Relaxed point defects in Zn2Ge2AsP3 (C2)

Each is one defect in a periodic cell, named by the atoms that it adds and removes. Nearby atoms may have rearranged, and its site needn't be the most stable one. Unless it was free, the lattice is the bulk crystal's, which may come from another functional.

Zn in place of one As atom (As5Ge12P18Zn13, charge +3), relaxed in r2SCAN:
48
Lattice="3.5916 -8.2382 4.9208 3.5916 8.2382 4.9208 -4.9615 0 9.8431" pbc="T T T"
P 1.203 -4.114 3.693
P 1.194 1.382 3.679
Zn -0.619 0.008 4.305
Zn 1.702 -2.721 5.511
Zn 1.683 2.775 5.597
P -0.058 -1.3 6.168
Ge 4.137 0.145 6.714
Ge 4.206 5.509 6.799
Ge 4.263 -5.254 7.083
P 2.339 -4.058 7.348
P 2.323 1.422 7.393
P 2.395 6.844 7.429
Ge 0.519 -5.403 7.995
Ge 0.521 0.068 7.97
Ge 0.508 5.56 7.982
P 4.861 -1.232 8.528
P -1.286 -4.032 8.578
P -1.304 1.443 8.565
Zn 3.007 -2.723 9.236
Zn -2.854 -0.163 9.172
Zn 2.977 2.773 9.201
As 1.093 -6.831 9.841
As 1.103 -1.355 9.833
As 1.081 4.173 9.868
Zn -0.787 -2.774 10.508
Zn -0.792 2.731 10.469
Zn 5.078 -0.176 10.651
P 3.503 -4.057 11.103
P -2.574 -1.328 11.13
P 3.522 1.472 11.089
Ge 1.678 -5.406 11.693
Ge 1.715 0.064 11.691
Ge 1.755 5.596 11.703
P -0.144 -4.118 12.334
P -0.118 1.395 12.251
P -0.177 6.919 12.262
Ge -1.955 -5.47 12.885
Ge -1.919 0.085 12.882
Ge -1.938 5.512 12.889
P 2.298 -1.322 13.481
Zn 0.519 2.786 14.003
Zn 0.514 -2.722 14.096
As -1.369 -1.333 14.746
As -1.37 4.121 14.76
Zn 2.753 0.034 15.338
P 0.984 1.481 15.938
P 1.033 -4.061 15.98
Zn 1.841 0.447 18.559

Zn in place of one As atom (As5Ge12P18Zn13, charge -1), relaxed in r2SCAN:
48
Lattice="3.5916 -8.2382 4.9208 3.5916 8.2382 4.9208 -4.9615 0 9.8431" pbc="T T T"
P 1.188 -4.044 3.642
P 1.232 1.474 3.694
Zn -0.56 0.043 4.277
Zn 3.586 -6.857 4.917
Zn 1.693 -2.75 5.56
Zn 1.725 2.763 5.591
P -0.089 -1.302 6.179
Ge 4.196 -5.461 6.735
Ge 4.169 0.097 6.779
Ge 4.181 5.589 6.81
P 2.374 -4.083 7.377
P 2.328 1.406 7.411
P 2.34 6.9 7.401
Ge 0.562 -5.402 7.946
Ge 0.468 0.092 7.989
Ge 0.523 5.564 7.982
P 4.742 -1.353 8.542
P -1.285 -4.077 8.559
P -1.412 1.419 8.626
Zn 2.973 -2.77 9.21
Zn -3.135 -0.153 9.249
Zn 3.029 2.763 9.201
As 1.111 -6.811 9.841
As 1.111 -1.327 9.837
As 1.111 4.132 9.842
Zn 5.353 -0.159 10.429
Zn -0.755 -2.768 10.466
Zn -0.809 2.763 10.479
P 3.639 1.419 11.05
P 3.507 -4.075 11.117
P -2.524 -1.348 11.136
Ge 1.664 -5.4 11.733
Ge 1.759 0.091 11.684
Ge 1.699 5.568 11.699
P -0.15 -4.08 12.294
P -0.106 1.403 12.264
P -0.125 6.905 12.276
Ge -1.969 -5.458 12.938
Ge -1.947 0.099 12.903
Ge -1.958 5.587 12.867
P 2.311 -1.301 13.496
Zn 0.527 -2.746 14.115
Zn 0.495 2.761 14.084
As -1.369 -1.33 14.761
As -1.369 4.199 14.76
Zn 2.776 0.045 15.398
P 1.035 -4.039 16.032
P 0.986 1.475 15.982

Zn in place of one Ge atom (As6Ge11P18Zn13, charge -2), relaxed in r2SCAN:
48
Lattice="3.5916 -8.2382 4.9208 3.5916 8.2382 4.9208 -4.9615 0 9.8431" pbc="T T T"
P 1.211 -4.072 3.648
P 1.193 1.41 3.662
Zn -0.563 0.015 4.279
As 3.564 4.171 4.908
Zn 1.704 2.686 5.547
Zn 1.687 -2.762 5.591
P -0.096 -1.311 6.18
Zn 4.193 -5.392 6.833
Ge 4.181 0.049 6.795
Ge 4.185 5.567 6.785
P 2.329 -4.101 7.374
P 2.368 1.391 7.404
P 2.357 6.905 7.368
Ge 0.526 -5.359 7.97
Ge 0.519 0.079 7.975
Ge 0.538 5.569 7.954
P 4.776 -1.347 8.58
P -1.281 1.438 8.597
Zn 2.964 -2.772 9.167
Zn -3.104 0.033 9.209
Zn 3.036 2.743 9.217
As 1.114 -6.811 9.829
As 1.143 4.159 9.835
As 1.104 -1.332 9.857
Zn 5.341 0.024 10.428
Zn -0.8 -2.751 10.49
Zn -0.783 2.79 10.497
P 3.524 -4.079 11.088
P -2.563 -1.309 11.108
P 3.524 1.427 11.121
Ge 1.705 -5.413 11.718
Ge 1.7 0.094 11.722
Ge 1.696 5.578 11.723
P -0.131 -4.1 12.306
P -0.15 1.388 12.301
P -0.113 6.917 12.308
Ge -1.947 5.568 12.833
Ge -1.944 -5.468 12.902
Ge -1.992 0.074 12.939
P 2.313 -1.322 13.495
P 2.258 4.164 13.514
Zn 0.474 2.744 14.118
Zn 0.566 -2.776 14.156
As -1.349 -6.789 14.785
As -1.352 -1.375 14.766
Zn 2.82 0.011 15.398
P 1.043 -4.064 16.031
P 1.013 1.419 16

Ge in place of one Zn atom (As6Ge13P18Zn11, charge +2), relaxed in r2SCAN:
48
Lattice="3.5916 -8.2382 4.9208 3.5916 8.2382 4.9208 -4.9615 0 9.8431" pbc="T T T"
P 1.206 -4.082 3.664
P 1.186 1.431 3.682
Ge -0.627 0.028 4.287
As 3.581 4.166 4.925
Zn 1.727 -2.755 5.527
Zn 1.703 2.767 5.606
P -0.073 -1.319 6.168
Ge 4.139 -5.4 6.761
Ge 4.204 0.076 6.793
Ge 4.23 5.551 6.804
P 2.341 -4.066 7.385
P 2.376 1.404 7.374
P 2.359 6.895 7.374
Ge 0.521 -5.402 7.904
Ge 0.54 0.124 7.98
Ge 0.492 5.571 8.007
P -1.275 -4.06 8.569
P 4.787 -1.317 8.589
P -1.287 1.428 8.587
Zn 3.001 -2.72 9.201
Zn -3.057 -0.004 9.205
Zn 3.015 2.744 9.191
As 1.102 -1.333 9.827
As 1.107 4.128 9.834
As 1.071 -6.808 9.851
Zn -0.768 -2.75 10.468
Zn 5.285 0.036 10.461
Zn -0.8 2.736 10.495
P 3.532 -4.032 11.094
P -2.545 -1.328 11.094
P 3.492 1.413 11.085
Ge 1.75 -5.387 11.75
Ge 1.671 0.079 11.713
Ge 1.658 5.55 11.696
P -0.12 -4.106 12.276
P -0.152 1.413 12.318
P -0.132 6.888 12.317
Ge -1.944 -5.427 12.877
Ge -1.939 0.028 12.897
Ge -1.969 5.57 12.894
P 2.279 -1.323 13.5
Zn 0.524 -2.783 14.116
Zn 0.522 2.764 14.127
As -1.36 -6.837 14.75
As -1.348 -1.355 14.774
Zn 2.778 -0.059 15.414
P 1.019 -4.084 16.04
P 1.048 1.429 16.007
